Relaxed point defects in Mg3Ge3Al2P8 (P-4)

Each is one defect in a periodic cell, named by the atoms that it adds and removes. Nearby atoms may have rearranged, and its site needn't be the most stable one. Unless it was free, the lattice is the bulk crystal's, which may come from another functional.

One interstitial P atom (Al8Ge12Mg12P33, charge +3), loosely relaxed in r2SCAN:
65
Lattice="-11.3426 0 0 0 -11.3426 0 -5.6713 -5.6713 10.7634" pbc="T T T"
Mg -0.088 -5.633 0.02
Ge -2.85 -2.8 0
Mg -5.801 -11.255 0.066
Mg -5.569 -5.716 0.056
P -4.045 -9.984 1.305
P -9.772 -4.341 1.323
P -7.263 -1.496 1.34
P -1.513 -1.381 1.313
P -7.318 -7.216 1.358
P -1.573 -7.068 1.372
P -4.072 -4.253 1.386
P -9.576 -9.752 1.461
P -7.453 -9.433 1.861
Mg -11.391 -2.927 2.649
Ge -2.779 -11.364 2.697
Ge -2.789 -5.63 2.744
Mg -5.649 -2.866 2.737
Ge -8.663 -11.737 2.769
Mg -11.395 -8.451 2.779
Mg -5.22 -8.419 2.797
Ge -8.571 -5.697 2.762
P -4.153 -12.666 4.043
P -7.362 -10.072 4.029
P -12.824 -10.024 4.088
P -9.901 -6.987 4.133
P -7.166 -4.386 4.06
P -12.795 -4.347 4.133
P -10.028 -12.823 4.188
P -4.094 -6.873 4.225
Al -5.601 -11.344 5.307
Al -11.389 -11.325 5.423
Al -14.125 -8.498 5.414
Al -5.723 -5.646 5.421
Al -8.519 -2.918 5.389
Al -14.167 -2.832 5.372
Al -8.603 -8.457 5.464
Al -11.345 -5.666 5.454
P -7.049 -12.762 6.555
P -4.4 -9.806 6.618
P -4.388 -4.141 6.642
P -12.671 -12.835 6.677
P -10.04 -9.874 6.708
P -12.625 -7.199 6.723
P -7.022 -7.147 6.692
P -9.983 -4.225 6.737
Ge -5.714 -14.107 7.938
Mg -14.14 -11.25 7.938
Mg -14.227 -5.709 7.944
Ge -11.309 -14.163 8.009
Mg -8.51 -11.342 8.057
Ge -11.314 -8.518 8.125
Ge -5.7 -8.494 8.064
Mg -8.479 -5.675 8.166
P -15.736 -12.712 9.241
P -12.783 -15.452 9.273
P -6.965 -15.391 9.439
P -9.927 -12.927 9.411
P -7.111 -9.751 9.412
P -15.571 -7.26 9.406
P -12.706 -9.861 9.452
P -10.005 -7.182 9.502
Ge -14.277 -14.058 10.327
Ge -14.182 -8.6 10.729
Mg -16.931 -5.672 10.745
Ge -8.471 -14.162 10.752

One interstitial P atom (Al8Ge12Mg12P33, charge -1), loosely relaxed in r2SCAN:
65
Lattice="-11.3426 0 0 0 -11.3426 0 -5.6713 -5.6713 10.7634" pbc="T T T"
Mg -0.02 -5.644 0.015
Ge -8.495 -2.883 0.021
Ge -2.904 -2.839 0.023
Mg -5.953 -11.218 0.068
P -8.912 -10.273 0.11
P -4.126 -9.946 1.298
P -1.538 -7.099 1.349
P -7.187 -7.032 1.347
P -1.574 -1.416 1.314
P -9.787 -4.273 1.381
P -4.11 -4.322 1.356
P -7.238 -1.509 1.456
P -10.134 -10.422 1.847
Ge -2.817 -11.317 2.676
Mg -5.687 -8.549 2.705
Ge -8.477 -5.661 2.71
Ge -2.817 -5.697 2.71
Mg -5.612 -2.894 2.746
Mg -11.326 -2.787 2.735
Mg -11.359 -8.483 2.783
Ge -8.546 -11.602 2.953
P -4.135 -12.674 4.064
P -7.161 -10.088 4.1
P -12.853 -10.004 4.121
P -9.821 -6.994 4.089
P -4.182 -7.011 4.084
P -12.79 -4.377 4.077
P -7.078 -4.406 4.1
P -9.847 -12.853 4.342
Al -5.621 -11.366 5.351
Al -11.322 -11.311 5.373
Al -14.169 -8.466 5.412
Al -8.471 -8.512 5.385
Al -11.318 -5.689 5.407
Al -5.626 -5.704 5.433
Al -14.122 -2.851 5.37
Al -8.388 -2.97 5.46
P -12.597 -12.814 6.611
P -4.352 -9.837 6.612
P -6.928 -12.844 6.655
P -10.032 -9.799 6.667
P -6.973 -7.172 6.722
P -12.703 -7.081 6.74
P -9.897 -4.288 6.679
P -4.296 -4.181 6.694
Ge -11.106 -14.084 7.877
Mg -14.097 -11.257 7.906
Mg -8.442 -11.295 7.953
Ge -5.603 -14.14 8.052
Ge -5.668 -8.582 8.068
Ge -11.348 -8.448 8.075
Mg -8.475 -5.72 8.178
Mg -14.182 -5.539 8.272
P -12.496 -15.227 9.198
P -9.818 -12.823 9.349
P -15.603 -12.684 9.266
P -7.002 -15.418 9.43
P -12.718 -9.793 9.406
P -7.124 -9.783 9.43
P -15.599 -7.32 9.388
P -10.04 -7.172 9.52
Ge -13.979 -13.864 10.417
Ge -8.491 -14.172 10.733
Mg -11.3 -11.362 10.724
Mg -5.668 -5.746 10.696

One interstitial P atom (Al8Ge12Mg12P33, charge -3), relaxed in r2SCAN:
65
Lattice="-11.3426 0 0 0 -11.3426 0 -5.6713 -5.6713 10.7634" pbc="T T T"
Ge -2.775 -8.53 0.029
Ge -2.882 -2.836 0.003
Mg -11.146 -11.377 0.138
Mg -5.853 -0.1 0.099
P -7.274 -6.962 1.239
P -7.471 -1.535 1.239
P -4.105 -10.008 1.255
P -9.869 -4.394 1.268
P -1.571 -1.4 1.329
P -9.696 -9.78 1.391
P -1.585 -7.074 1.441
P -4.13 -4.225 1.421
Ge -7.689 -10.616 2.327
Mg -5.601 -8.399 2.416
Mg -11.32 -2.878 2.605
Ge -2.881 -11.366 2.707
Ge -8.557 -5.668 2.692
Mg -5.83 -2.746 2.665
Mg -11.332 -8.515 2.797
Ge -2.833 -5.619 2.792
P -4.236 -7 4.038
P -4.302 -12.616 4.088
P -12.862 -10.073 4.109
P -9.903 -6.929 4.133
P -7.201 -4.362 4.091
P -12.811 -4.252 4.111
P -9.988 -12.928 4.235
P -6.769 -9.281 4.332
P -8.377 -11.383 4.358
Al -5.938 -11.282 5.288
Al -2.899 -14.141 5.383
Al -11.376 -11.45 5.4
Al -2.921 -8.546 5.384
Al -5.717 -5.698 5.381
Al -11.389 -5.629 5.432
Al -8.495 -8.323 5.482
Al -8.59 -2.97 5.487
P -9.998 -9.865 6.558
P -12.711 -7.179 6.649
P -4.343 -4.227 6.648
P -12.73 -12.853 6.733
P -6.999 -12.916 6.668
P -4.445 -9.887 6.676
P -7.04 -6.981 6.858
P -10.057 -4.287 6.855
Ge -5.678 -14.237 8.047
Mg -8.525 -11.374 7.954
Mg -14.262 -11.342 7.985
Ge -11.349 -8.567 7.996
Ge -11.385 -14.192 8.115
Ge -5.713 -8.487 8.059
Mg -14.195 -5.715 8.081
Mg -8.535 -5.637 8.326
P -15.695 -12.862 9.324
P -12.719 -9.922 9.268
P -9.908 -12.916 9.432
P -7.151 -9.794 9.389
P -15.604 -7.326 9.43
P -6.95 -15.485 9.535
P -12.808 -15.437 9.455
P -10.039 -7.256 9.459
Ge -14.269 -14.071 10.697
Mg -5.792 -11.415 10.727
Mg -11.281 -11.289 10.742
Ge -14.153 -8.716 10.667

One interstitial P atom (Al8Ge12Mg12P33, charge +2, atomic moments summing to 0.5 μB), loosely relaxed in r2SCAN:
65
Lattice="-11.3426 0 0 0 -11.3426 0 -5.6713 -5.6713 10.7634" pbc="T T T"
Mg -5.724 -11.289 0.041
Mg -5.68 -5.809 0.019
Mg -11.339 -5.655 0.018
Ge -2.972 -2.931 0.056
Ge -2.795 -8.446 0.165
P -10.511 -9.27 0.459
P -7.325 -7.173 1.347
P -7.261 -1.403 1.335
P -4.068 -9.965 1.367
P -4.217 -4.355 1.397
P -9.773 -4.274 1.361
P -1.69 -1.561 1.419
P -1.549 -6.993 1.461
P -10.52 -10.738 1.992
Mg -5.684 -8.56 2.711
Ge -8.511 -5.68 2.704
Mg -5.704 -2.839 2.737
Ge -2.85 -11.38 2.763
Ge -2.874 -5.631 2.791
Mg -11.331 -2.872 2.766
Ge -8.5 -11.535 2.867
Mg -11.486 -8.451 2.942
P -4.191 -12.706 4.118
P -7.185 -10.059 4.093
P -9.818 -7.012 4.105
P -4.219 -7.006 4.096
P -7.146 -4.397 4.095
P -9.833 -12.818 4.249
P -12.894 -10.091 4.227
P -12.795 -4.377 4.154
Al -14.12 -14.183 5.396
Al -11.28 -11.38 5.433
Al -5.701 -11.398 5.373
Al -8.489 -8.511 5.426
Al -2.892 -8.485 5.414
Al -11.298 -5.719 5.433
Al -5.667 -5.682 5.405
Al -8.476 -2.98 5.47
P -4.443 -9.832 6.606
P -12.572 -12.879 6.69
P -7.027 -12.871 6.686
P -9.997 -9.853 6.705
P -12.65 -7.192 6.682
P -6.973 -7.141 6.738
P -4.313 -4.181 6.659
P -9.951 -4.295 6.807
Mg -14.002 -11.133 7.771
Ge -5.502 -14.032 7.96
Mg -14.133 -5.657 8.013
Ge -11.274 -14.214 8.087
Mg -8.477 -11.334 8.075
Ge -11.32 -8.506 8.079
Ge -5.687 -8.549 8.079
Mg -8.45 -5.767 8.198
P -15.546 -12.523 9.122
P -15.496 -7.319 9.332
P -12.773 -15.403 9.409
P -9.842 -12.959 9.442
P -12.671 -9.829 9.433
P -7.104 -9.773 9.479
P -9.985 -7.23 9.5
P -6.556 -15.217 9.792
Ge -14.187 -13.85 10.402
Mg -5.803 -6.186 10.669
Ge -14.138 -8.581 10.759

One interstitial P atom (Al8Ge12Mg12P33, charge -2, atomic moments summing to 0.5 μB), loosely relaxed in r2SCAN:
65
Lattice="-11.3426 0 0 0 -11.3426 0 -5.6713 -5.6713 10.7634" pbc="T T T"
Ge -2.799 -8.499 0.024
Ge -2.872 -2.851 0.002
Mg -5.746 -0.045 0.01
Mg -11.244 -11.366 0.095
P -7.298 -1.533 1.17
P -4.097 -9.974 1.282
P -9.712 -9.843 1.332
P -7.273 -6.989 1.272
P -9.83 -4.329 1.287
P -1.598 -1.401 1.339
P -1.565 -7.076 1.424
P -4.127 -4.246 1.406
Ge -7.792 -10.783 2.275
Mg -5.605 -8.402 2.49
Mg -11.356 -2.876 2.621
Ge -2.871 -11.344 2.718
Ge -8.541 -5.656 2.699
Mg -5.779 -2.781 2.702
Mg -11.311 -8.537 2.775
Ge -2.825 -5.63 2.767
P -4.277 -12.622 4.087
P -12.841 -10.063 4.111
P -4.207 -6.978 4.054
P -9.897 -6.94 4.118
P -12.829 -4.274 4.113
P -7.204 -4.347 4.106
P -10.043 -12.951 4.282
P -8.39 -11.503 4.321
P -6.821 -9.384 4.323
Al -5.908 -11.326 5.307
Al -2.899 -14.146 5.393
Al -11.403 -11.441 5.436
Al -2.902 -8.539 5.378
Al -5.701 -5.674 5.377
Al -11.392 -5.647 5.418
Al -8.513 -8.347 5.488
Al -8.595 -2.967 5.512
P -10.035 -9.857 6.603
P -7.012 -12.899 6.696
P -4.44 -9.868 6.663
P -12.705 -7.18 6.658
P -4.363 -4.203 6.667
P -12.754 -12.845 6.752
P -7.012 -7.007 6.815
P -10.075 -4.298 6.84
Mg -8.536 -11.358 7.983
Mg -14.271 -11.325 8.005
Ge -11.351 -8.538 8.025
Ge -11.387 -14.19 8.1
Ge -5.682 -14.205 8.07
Ge -5.709 -8.489 8.059
Mg -14.19 -5.688 8.058
Mg -8.509 -5.64 8.253
P -12.746 -9.876 9.308
P -12.802 -15.43 9.445
P -15.691 -12.851 9.358
P -9.938 -12.905 9.43
P -7.129 -9.795 9.395
P -15.623 -7.27 9.413
P -9.974 -7.253 9.427
P -6.999 -15.457 9.517
Ge -14.257 -14.083 10.701
Ge -14.185 -8.634 10.653
Mg -5.757 -11.374 10.753
Mg -11.317 -11.297 10.751

One interstitial Mg atom (Al8Ge12Mg13P32, charge +1, atomic moments summing to 0.5 μB), loosely relaxed in r2SCAN:
65
Lattice="-11.3426 0 0 0 -11.3426 0 -5.6713 -5.6713 10.7634" pbc="T T T"
Mg -11.3 -5.706 0.009
Mg -5.645 -5.66 -0.001
Ge -2.837 -2.875 0.022
Ge -8.529 -2.843 0.01
P -9.824 -10.001 1.308
P -4.11 -9.958 1.326
P -1.601 -7.052 1.319
P -7.276 -7.027 1.3
P -7.225 -1.427 1.346
P -4.132 -4.276 1.38
P -9.813 -4.242 1.372
P -1.582 -1.42 1.36
Ge -8.546 -11.46 2.711
Ge -2.848 -11.354 2.701
Mg -11.502 -8.511 2.71
Mg -8.539 -8.493 2.71
Mg -5.558 -8.459 2.677
Ge -2.855 -5.677 2.72
Ge -8.444 -5.513 2.749
Mg -11.374 -2.839 2.743
Mg -5.672 -2.837 2.749
P -9.888 -12.694 4.131
P -4.197 -12.651 4.09
P -12.861 -10.049 4.109
P -7.185 -10.025 4.105
P -9.853 -6.964 4.112
P -4.181 -6.985 4.129
P -12.846 -4.367 4.099
P -7.144 -4.27 4.196
Al -8.5 -14.141 5.449
Al -11.363 -11.349 5.395
Al -5.638 -11.341 5.418
Al -14.182 -8.53 5.399
Al -11.39 -5.659 5.426
Al -5.685 -5.666 5.402
Al -2.849 -2.841 5.382
Al -8.528 -8.513 5.583
P -12.665 -12.849 6.667
P -7 -12.767 6.699
P -10.066 -9.888 6.732
P -4.357 -9.851 6.695
P -12.652 -7.207 6.664
P -6.974 -7.153 6.73
P -10.005 -4.201 6.663
P -4.382 -4.169 6.659
Mg -14.236 -5.742 7.942
Ge -11.341 -14.221 8.013
Ge -5.689 -14.164 8.038
Mg -14.179 -11.366 8.041
Mg -8.523 -11.353 8.104
Ge -11.368 -8.52 8.105
Ge -5.675 -8.533 8.1
Mg -8.527 -5.675 8.079
P -12.7 -15.629 9.227
P -7.087 -15.438 9.402
P -15.612 -12.944 9.387
P -9.986 -12.93 9.409
P -12.778 -9.805 9.44
P -7.064 -9.819 9.445
P -9.934 -7.265 9.435
P -15.62 -7.23 9.424
Ge -14.099 -14.299 10.55
Ge -8.528 -14.181 10.743
Mg -11.339 -5.698 10.75
Mg -5.754 -5.711 10.73

One interstitial Al atom (Al9Ge12Mg12P32, charge +3), relaxed in r2SCAN:
65
Lattice="-11.3426 0 0 0 -11.3426 0 -5.6713 -5.6713 10.7634" pbc="T T T"
Mg -5.602 -5.671 0.002
Ge -2.838 -2.839 0.009
Mg -0.066 -0.006 0.005
P -4.08 -9.976 1.301
P -1.591 -7.039 1.299
P -9.815 -4.236 1.322
P -7.198 -1.439 1.325
P -9.727 -9.9 1.358
P -7.285 -7.115 1.356
P -4.111 -4.257 1.367
P -1.563 -1.416 1.363
Ge -8.511 -11.511 2.702
Ge -2.826 -11.347 2.697
Mg -11.524 -8.484 2.711
Mg -5.488 -8.53 2.707
Ge -2.845 -5.67 2.696
Ge -8.501 -5.51 2.699
Mg -11.377 -2.855 2.728
Mg -5.637 -2.824 2.735
Al -8.505 -8.512 2.771
P -9.892 -12.698 4.103
P -4.181 -12.633 4.083
P -12.844 -10.042 4.107
P -7.224 -10.014 4.078
P -9.792 -7.012 4.078
P -4.168 -6.977 4.105
P -12.83 -4.387 4.083
P -7.126 -4.326 4.105
Al -11.35 -11.348 5.383
Al -5.597 -11.343 5.436
Al -14.172 -8.508 5.392
Al -11.406 -5.675 5.436
Al -5.663 -5.676 5.384
Al -8.502 -2.838 5.386
Al -2.832 -2.84 5.36
Al -8.506 -8.512 5.634
P -12.656 -12.847 6.646
P -7.01 -12.792 6.65
P -4.358 -4.172 6.641
P -10.058 -9.889 6.725
P -4.36 -9.811 6.692
P -12.648 -7.2 6.696
P -6.958 -7.13 6.728
P -10 -4.217 6.65
Ge -11.325 -14.187 7.999
Ge -5.682 -14.172 7.996
Mg -14.148 -11.325 7.988
Mg -14.2 -5.688 7.989
Mg -8.5 -11.351 8.089
Ge -11.353 -8.533 8.112
Ge -5.658 -8.484 8.114
Mg -8.507 -5.66 8.09
P -12.716 -15.493 9.34
P -15.639 -12.863 9.334
P -7.047 -15.423 9.404
P -9.958 -12.932 9.4
P -7.072 -9.768 9.425
P -15.595 -7.188 9.448
P -9.94 -7.248 9.419
P -12.76 -9.826 9.45
Ge -14.182 -14.182 10.523
Ge -8.505 -14.181 10.736
Mg -5.676 -11.337 10.745
Ge -14.178 -8.509 10.747
Mg -11.335 -5.683 10.746

One interstitial Al atom (Al9Ge12Mg12P32, charge +2, atomic moments summing to 0.5 μB), relaxed in r2SCAN:
65
Lattice="-11.3426 0 0 0 -11.3426 0 -5.6713 -5.6713 10.7634" pbc="T T T"
Mg -5.641 -5.678 0.017
Ge -2.832 -2.848 0.013
P -4.093 -9.96 1.316
P -9.723 -9.924 1.336
P -1.588 -7.041 1.309
P -7.209 -1.431 1.33
P -7.307 -7.088 1.352
P -4.116 -4.265 1.366
P -9.797 -4.247 1.353
P -1.561 -1.407 1.351
Ge -8.537 -11.506 2.714
Ge -2.833 -11.35 2.693
Mg -11.502 -8.506 2.696
Al -8.518 -8.492 2.733
Mg -5.521 -8.483 2.693
Ge -2.842 -5.666 2.706
Mg -11.373 -2.853 2.718
Mg -5.643 -2.819 2.732
Ge -8.444 -5.489 2.754
P -9.903 -12.714 4.12
P -4.186 -12.634 4.084
P -12.845 -10.045 4.098
P -7.231 -9.989 4.08
P -9.797 -7.004 4.083
P -4.166 -6.972 4.113
P -12.828 -4.374 4.09
P -7.114 -4.265 4.169
Al -8.504 -14.15 5.423
Al -11.352 -11.348 5.387
Al -5.623 -11.328 5.413
Al -14.17 -8.516 5.381
Al -11.386 -5.665 5.43
Al -5.665 -5.663 5.393
Al -2.833 -2.836 5.368
Al -8.511 -8.504 5.613
P -4.364 -4.161 6.647
P -12.656 -12.845 6.654
P -7.01 -12.759 6.665
P -10.051 -9.892 6.728
P -4.36 -9.82 6.677
P -12.641 -7.21 6.668
P -6.965 -7.125 6.733
P -9.989 -4.211 6.662
Mg -14.215 -5.725 7.946
Ge -11.321 -14.199 7.997
Ge -5.685 -14.155 8.003
Mg -14.164 -11.334 7.995
Mg -8.507 -11.346 8.11
Ge -11.354 -8.533 8.101
Ge -5.664 -8.5 8.101
Mg -8.511 -5.663 8.103
P -12.698 -15.576 9.247
P -15.624 -12.894 9.333
P -7.054 -15.421 9.404
P -9.974 -12.925 9.413
P -12.765 -9.819 9.44
P -7.058 -9.785 9.44
P -9.939 -7.259 9.429
P -15.6 -7.21 9.434
Ge -14.125 -14.241 10.484
Ge -8.511 -14.175 10.739
Mg -11.338 -5.683 10.746
Mg -16.98 -11.357 10.756
Ge -14.183 -8.515 10.759
Mg -5.715 -5.672 10.752

One interstitial Ge atom (Al8Ge13Mg12P32, charge +4), loosely relaxed in r2SCAN:
65
Lattice="-11.3426 0 0 0 -11.3426 0 -5.6713 -5.6713 10.7634" pbc="T T T"
P -9.769 -9.923 1.26
P -4.196 -9.923 1.283
P -7.162 -7.118 1.275
P -1.59 -7.113 1.258
P -9.736 -4.335 1.289
P -4.157 -4.245 1.252
P -7.199 -1.445 1.258
P -1.617 -1.362 1.293
Ge -8.546 -11.408 2.505
Ge -5.675 -8.515 2.475
Ge -2.816 -5.627 2.501
Mg -11.351 -8.521 2.623
Mg -11.344 -2.852 2.638
Ge -2.87 -11.349 2.696
Ge -8.483 -5.693 2.691
Mg -5.676 -2.85 2.67
P -7.09 -10 3.911
P -4.253 -7.042 3.919
P -4.186 -12.698 4.029
P -9.818 -12.634 3.993
P -12.813 -10.044 3.998
P -9.882 -7 3.991
P -12.88 -4.407 3.991
P -7.17 -4.344 4.027
Al -11.332 -11.365 5.291
Al -14.053 -8.575 5.347
Al -8.635 -8.471 5.34
Mg -5.673 -8.516 5.288
Al -11.363 -5.68 5.283
Al -5.727 -5.583 5.347
Al -2.834 -2.875 5.303
Al -8.515 -2.824 5.304
Al -5.624 -11.458 5.353
P -12.655 -12.857 6.544
P -10.052 -4.173 6.535
P -7.017 -12.832 6.627
P -10.038 -9.888 6.606
P -12.66 -7.145 6.608
P -4.343 -4.202 6.622
P -4.325 -9.9 6.709
P -7.033 -7.138 6.703
Ge -11.353 -14.19 7.929
Ge -5.68 -14.192 8.002
Mg -14.096 -11.448 8.01
Mg -8.507 -11.333 8
Ge -11.35 -8.518 7.985
Mg -14.195 -5.704 7.996
Mg -8.6 -5.583 7.996
Ge -5.68 -8.518 8.185
P -12.724 -15.48 9.293
P -9.979 -12.907 9.291
P -12.76 -9.795 9.327
P -9.933 -7.234 9.316
P -7.106 -15.459 9.361
P -15.6 -12.923 9.357
P -7.101 -9.812 9.435
P -15.6 -7.224 9.431
Ge -14.154 -14.256 10.635
Ge -8.549 -14.127 10.637
Mg -11.31 -11.325 10.639
Mg -11.385 -5.716 10.638
Mg -5.652 -11.381 10.724
Ge -14.163 -8.55 10.711
Ge -8.535 -8.479 10.706
Mg -5.705 -5.658 10.724

One interstitial Ge atom (Al8Ge13Mg12P32, charge +2), relaxed in r2SCAN:
65
Lattice="-11.3426 0 0 0 -11.3426 0 -5.6713 -5.6713 10.7634" pbc="T T T"
Mg -5.639 -5.666 0.014
Mg -11.361 -5.649 0.044
P -9.755 -9.914 1.322
Ge -6.839 -9.821 1.33
P -7.217 -7.126 1.33
P -9.721 -4.288 1.328
P -4.084 -4.254 1.343
P -7.214 -1.366 1.32
P -1.59 -1.36 1.3
P -4.193 -9.909 1.352
P -1.569 -7.084 1.36
Mg -11.353 -2.842 2.627
Ge -2.878 -11.375 2.717
Mg -11.341 -8.514 2.72
Ge -8.492 -5.686 2.732
Ge -2.77 -5.608 2.701
Mg -5.658 -2.838 2.705
Ge -8.595 -11.436 2.759
Mg -5.499 -8.335 3.038
P -9.921 -12.741 4.095
P -4.195 -12.687 4.099
P -12.844 -10.038 4.058
P -7.181 -10.049 4.084
P -9.861 -6.988 4.082
P -7.135 -4.357 4.08
P -12.775 -4.306 4.082
P -4.037 -6.839 4.203
Al -11.376 -11.37 5.358
Al -5.649 -11.356 5.379
Al -14.115 -8.493 5.394
Al -8.521 -8.49 5.382
Al -11.328 -5.658 5.379
Al -5.651 -5.621 5.418
Al -8.509 -2.865 5.372
Al -14.165 -2.844 5.39
P -7.022 -12.811 6.628
P -10.03 -9.891 6.61
P -4.344 -9.825 6.62
P -6.954 -7.167 6.632
P -12.669 -12.832 6.683
P -12.622 -7.151 6.69
P -10.009 -4.193 6.683
P -4.353 -4.152 6.715
Ge -11.303 -14.15 8.033
Ge -5.716 -14.135 8.027
Mg -14.147 -11.275 7.993
Mg -8.497 -11.319 8.02
Ge -11.311 -8.546 8.007
Ge -5.654 -8.511 8.036
Mg -14.183 -5.694 8.042
Mg -8.427 -5.646 7.993
P -15.693 -12.77 9.31
P -9.8 -7.322 9.266
P -12.746 -15.411 9.413
P -7.075 -15.419 9.426
P -9.938 -12.864 9.39
P -12.704 -9.778 9.413
P -7.038 -9.799 9.398
P -15.616 -7.235 9.409
Mg -11.186 -5.856 10.547
Ge -14.321 -14.049 10.612
Mg -5.664 -16.994 10.741
Ge -8.531 -14.126 10.74
Ge -14.164 -8.51 10.72
Ge -8.469 -8.538 10.74

One interstitial Ge atom (Al8Ge13Mg12P32, charge +3, atomic moments summing to 0.5 μB), loosely relaxed in r2SCAN:
65
Lattice="-11.3426 0 0 0 -11.3426 0 -5.6713 -5.6713 10.7634" pbc="T T T"
P -4.171 -9.91 1.24
P -9.779 -9.942 1.274
P -7.148 -7.134 1.268
P -1.583 -7.093 1.267
P -9.728 -4.348 1.281
P -4.133 -4.245 1.263
P -7.233 -1.439 1.274
P -1.612 -1.359 1.282
Ge -5.646 -8.534 2.515
Ge -8.597 -11.443 2.568
Mg -11.353 -8.518 2.619
Ge -2.774 -5.589 2.551
Mg -11.34 -2.859 2.594
Ge -2.875 -11.331 2.674
Ge -8.465 -5.716 2.679
Mg -5.68 -2.846 2.658
P -9.889 -12.701 4.008
P -4.194 -12.683 4.021
P -7.255 -10.121 4.011
P -12.821 -10.036 4.001
P -9.88 -7.001 3.996
P -4.135 -6.917 3.977
P -12.817 -4.344 4
P -7.168 -4.348 4.026
Mg -5.687 -8.52 5.134
Al -5.68 -11.471 5.341
Al -11.358 -11.377 5.298
Al -14.05 -8.517 5.325
Al -8.66 -8.523 5.329
Al -11.345 -5.664 5.292
Al -5.682 -5.569 5.332
Al -2.826 -2.853 5.302
Al -8.528 -2.844 5.313
P -12.668 -12.851 6.582
P -7.016 -12.862 6.641
P -10.059 -9.9 6.617
P -4.347 -9.877 6.643
P -7.017 -7.153 6.642
P -12.643 -7.136 6.615
P -10.042 -4.183 6.576
P -4.332 -4.187 6.624
Ge -11.352 -14.189 7.955
Ge -5.666 -14.194 8.014
Mg -14.131 -11.414 8.001
Mg -8.502 -11.337 7.988
Ge -11.351 -8.519 7.99
Mg -14.19 -5.7 7.991
Mg -8.57 -5.612 7.998
Ge -5.681 -8.515 8.125
P -12.73 -15.484 9.309
P -9.97 -12.895 9.301
P -12.763 -9.793 9.33
P -9.938 -7.236 9.324
P -7.092 -15.46 9.357
P -15.591 -12.92 9.367
P -7.093 -9.803 9.409
P -15.606 -7.233 9.405
Ge -8.53 -14.124 10.637
Ge -14.154 -14.258 10.66
Mg -5.655 -11.379 10.712
Mg -11.31 -11.322 10.657
Ge -14.169 -8.551 10.706
Ge -8.529 -8.481 10.702
Mg -11.389 -5.719 10.66
Mg -5.697 -5.661 10.712

One interstitial Ge atom (Al8Ge13Mg12P32, charge +1, atomic moments summing to 0.5 μB), loosely relaxed in r2SCAN:
65
Lattice="-11.3426 0 0 0 -11.3426 0 -5.6713 -5.6713 10.7634" pbc="T T T"
Ge -2.774 -8.479 0.003
Mg -5.615 -5.684 0.024
Mg -0.03 -5.615 0.012
P -9.645 -9.903 1.327
P -4.095 -9.916 1.33
P -7.258 -7.111 1.295
P -9.736 -4.281 1.326
P -4.059 -4.25 1.348
P -1.526 -1.369 1.289
Ge -7.205 -9.893 1.359
P -1.503 -7.072 1.377
P -7.266 -1.345 1.369
Mg -11.372 -2.884 2.648
Ge -2.807 -11.349 2.682
Mg -11.263 -8.523 2.719
Ge -8.486 -5.683 2.71
Ge -2.773 -5.638 2.706
Mg -5.641 -2.81 2.698
Ge -8.742 -11.563 2.901
Mg -5.541 -8.434 2.851
P -4.147 -12.66 4.071
P -7.236 -10.087 4.092
P -12.785 -10.039 4.063
P -9.839 -6.974 4.098
P -4.103 -6.915 4.12
P -7.126 -4.357 4.061
P -12.788 -4.341 4.106
P -9.986 -12.896 4.252
Al -5.644 -11.355 5.341
Al -14.114 -8.487 5.346
Al -14.151 -14.175 5.383
Al -11.371 -11.382 5.41
Al -8.511 -8.496 5.39
Al -11.315 -5.669 5.407
Al -5.645 -5.642 5.383
Al -8.499 -2.949 5.437
P -7.02 -12.82 6.594
P -10.025 -9.875 6.641
P -4.35 -9.8 6.572
P -6.963 -7.148 6.643
P -12.66 -12.849 6.718
P -12.632 -7.161 6.682
P -4.345 -4.151 6.668
P -10 -4.252 6.765
Mg -14.108 -11.199 7.924
Ge -5.693 -14.116 7.977
Mg -8.488 -11.338 8.014
Ge -11.312 -8.526 8.035
Ge -5.644 -8.499 8.018
Mg -14.174 -5.669 8.017
Ge -11.292 -14.169 8.082
Mg -8.402 -5.669 8.087
P -15.741 -12.612 9.144
P -12.824 -15.362 9.403
P -6.986 -15.408 9.427
P -9.89 -12.889 9.418
P -12.691 -9.779 9.431
P -7.057 -9.769 9.373
P -9.871 -7.267 9.351
P -15.586 -7.236 9.385
Ge -14.427 -13.901 10.502
Mg -11.235 -5.725 10.634
Ge -14.158 -8.503 10.735
Ge -8.466 -8.509 10.739
Mg -16.913 -16.981 10.757

P in place of one Mg atom (Al8Ge12Mg11P33, charge +1), loosely relaxed in r2SCAN:
64
Lattice="-11.3426 0 0 0 -11.3426 0 -5.6713 -5.6713 10.7634" pbc="T T T"
Ge -2.986 -2.956 0.006
Mg -5.665 -0.004 0.002
Ge -2.795 -8.556 0.084
Ge -8.543 -2.787 0.085
P -11.306 -11.312 0.206
P -9.737 -9.898 1.138
P -1.608 -1.431 1.121
P -4.113 -9.956 1.373
P -1.546 -7.068 1.355
P -7.122 -6.991 1.359
P -4.242 -4.364 1.365
P -9.798 -4.266 1.361
P -7.228 -1.38 1.375
Mg -11.387 -2.794 2.649
Ge -2.785 -11.355 2.661
Ge -8.553 -11.339 2.678
Mg -11.315 -8.54 2.659
Mg -5.669 -8.508 2.747
Ge -2.878 -5.696 2.704
Ge -8.473 -5.649 2.7
Mg -5.669 -2.83 2.753
P -9.851 -7.004 4.034
P -12.833 -4.342 4.035
P -9.879 -12.673 4.07
P -4.136 -12.643 4.082
P -12.808 -10.025 4.064
P -7.199 -10.03 4.086
P -4.189 -7.003 4.109
P -7.152 -4.347 4.103
Al -11.34 -5.674 5.341
Al -11.34 -11.346 5.371
Al -5.669 -11.339 5.397
Al -8.543 -8.507 5.381
Al -2.844 -8.506 5.38
Al -5.67 -5.672 5.385
Al -14.135 -2.833 5.373
Al -8.494 -2.849 5.378
P -6.939 -12.901 6.706
P -12.63 -12.826 6.686
P -10.055 -9.855 6.682
P -4.408 -9.776 6.714
P -12.7 -7.126 6.665
P -7.038 -7.127 6.661
P -9.981 -4.224 6.669
P -4.305 -4.202 6.652
Ge -11.285 -14.201 8.026
Mg -8.47 -11.358 7.991
Mg -14.21 -11.321 7.989
Ge -11.398 -8.485 8.03
Ge -5.547 -14.23 8.1
Ge -5.799 -8.439 8.115
Mg -8.509 -5.732 8.125
Mg -14.169 -5.613 8.1
P -12.679 -15.421 9.41
P -9.826 -12.978 9.376
P -15.562 -12.877 9.42
P -7.121 -9.806 9.431
P -12.859 -9.712 9.384
P -9.999 -7.277 9.414
P -6.884 -15.644 9.563
P -15.782 -7.027 9.56
Mg -11.344 -11.353 10.615
Ge -14.028 -14.071 10.744
Mg -5.665 -11.342 10.746
